Relaxed structures from a DFT study of the reaction C-H* + Hf(NMe2)4 → C-Hf(NMe2)3* + HNMe2 (ligand exchange on a hydrogen-ended surface) on diamond(111), with one H on each top C atom

They can include metastable forms and reference structures, such as a clean host or a free molecule. Learned potentials proposed many of the starting structures, and made any amorphous part.

A slab (C104H56HfN4), relaxed in r2SCAN+rVV10 with the first 48 atoms held:
165
Lattice="10.0616 0 0 -5.0308 8.7136 0 0 0 27.5" pbc="T T F"
H 1.258 0.726 6
H 3.773 0.726 6
H 6.288 0.726 6
H 8.804 0.726 6
H 0 2.904 6
H 2.515 2.904 6
H 5.031 2.904 6
H 7.546 2.904 6
H -1.258 5.083 6
H 1.258 5.083 6
H 3.773 5.083 6
H 6.288 5.083 6
H -2.515 7.261 6
H 0 7.261 6
H 2.515 7.261 6
H 5.031 7.261 6
C 1.258 0.726 7.101
C 3.773 0.726 7.101
C 6.288 0.726 7.101
C 8.804 0.726 7.101
C 0 2.904 7.101
C 2.515 2.904 7.101
C 5.031 2.904 7.101
C 7.546 2.904 7.101
C -1.258 5.083 7.101
C 1.258 5.083 7.101
C 3.773 5.083 7.101
C 6.288 5.083 7.101
C -2.515 7.261 7.101
C 0 7.261 7.101
C 2.515 7.261 7.101
C 5.031 7.261 7.101
C 0 0 7.614
C 2.515 0 7.614
C 5.031 0 7.614
C 7.546 0 7.614
C -1.258 2.178 7.614
C 1.258 2.178 7.614
C 3.773 2.178 7.614
C 6.288 2.178 7.614
C -2.515 4.357 7.614
C 0 4.357 7.614
C 2.515 4.357 7.614
C 5.031 4.357 7.614
C -3.773 6.535 7.614
C -1.258 6.535 7.614
C 1.258 6.535 7.614
C 3.773 6.535 7.614
C 0 0 9.155
C 2.515 0 9.155
C 5.031 0 9.155
C 7.546 0 9.155
C -1.258 2.178 9.155
C 1.258 2.178 9.155
C 3.773 2.178 9.155
C 6.288 2.178 9.155
C -2.515 4.357 9.155
C 0 4.357 9.154
C 2.515 4.357 9.155
C 5.031 4.357 9.155
C -3.773 6.535 9.155
C -1.258 6.535 9.155
C 1.258 6.535 9.155
C 3.773 6.535 9.155
C 0 1.452 9.667
C 2.515 1.452 9.667
C 5.031 1.452 9.667
C 7.546 1.452 9.667
C -1.258 3.631 9.667
C 1.258 3.63 9.667
C 3.773 3.631 9.667
C 6.289 3.63 9.666
C -2.515 5.809 9.667
C 0 5.809 9.667
C 2.516 5.809 9.667
C 5.031 5.809 9.667
C -3.773 7.987 9.667
C -1.258 7.987 9.668
C 1.258 7.987 9.667
C 3.773 7.988 9.667
C 0 1.452 11.215
C 2.515 1.452 11.213
C 5.031 1.452 11.214
C 7.546 1.452 11.215
C -1.258 3.63 11.215
C 1.258 3.63 11.215
C 3.773 3.63 11.216
C 6.289 3.63 11.213
C -2.515 5.809 11.214
C 0 5.809 11.214
C 2.516 5.809 11.215
C 5.031 5.809 11.215
C -3.773 7.988 11.213
C -1.258 7.987 11.216
C 1.258 7.987 11.214
C 3.773 7.988 11.215
C 1.258 0.726 11.703
C 3.773 0.727 11.701
C 6.288 0.726 11.702
C 8.804 0.727 11.702
C 0 2.904 11.701
C 2.515 2.903 11.701
C 5.032 2.904 11.701
C 7.546 2.904 11.702
C -1.257 5.083 11.702
C 1.258 5.083 11.702
C 3.773 5.083 11.703
C 6.289 5.082 11.701
C -2.517 7.261 11.702
C 0.001 7.261 11.701
C 2.516 7.262 11.701
C 5.031 7.262 11.701
H 1.259 0.725 12.809
H 3.77 0.737 12.806
H 6.288 0.726 12.807
H 8.806 0.729 12.806
H -0.002 2.901 12.806
H 2.512 2.896 12.805
H 5.036 2.902 12.805
H 7.545 2.905 12.807
H -1.257 5.084 12.807
H 1.258 5.086 12.807
H 3.772 5.085 12.808
H 6.291 5.079 12.804
H -2.525 7.259 12.807
H 0.006 7.257 12.803
H 2.514 7.261 12.807
H 5.035 7.267 12.804
H 3.721 3.309 14.637
H 5.485 6.109 14.649
H -1.325 8.098 14.641
H 1.241 3.525 14.704
H 3.958 8.079 14.736
H -0.52 6.646 15.245
H 0.35 8.196 15.193
C -0.626 7.732 15.409
C 3.676 2.848 15.636
C 5.862 6.398 15.642
H 4.505 2.14 15.715
C 1.304 3.111 15.723
H -3.153 6.087 15.705
C 4.352 8.243 15.751
N 2.409 2.188 15.868
H 0.348 2.621 15.934
N -4.332 7.82 15.876
H 9.273 0.596 15.974
H 3.852 3.657 16.364
H 1.395 3.965 16.414
H 5.291 5.81 16.38
H 3.695 7.694 16.445
Hf 2.155 0.318 16.663
N -1.108 8.047 16.736
H -0.093 6.489 17.737
H 0.776 8.029 17.688
C -0.225 7.581 17.776
N 1.56 0.665 18.572
H 2.396 2.585 18.719
H 5.593 7.539 18.755
H -0.629 7.84 18.756
C 1.82 1.878 19.32
C -4.265 8.44 19.339
H 9.861 0.161 19.636
H 0.885 2.374 19.623
H 2.388 1.673 20.239
H -3.75 8.135 20.262
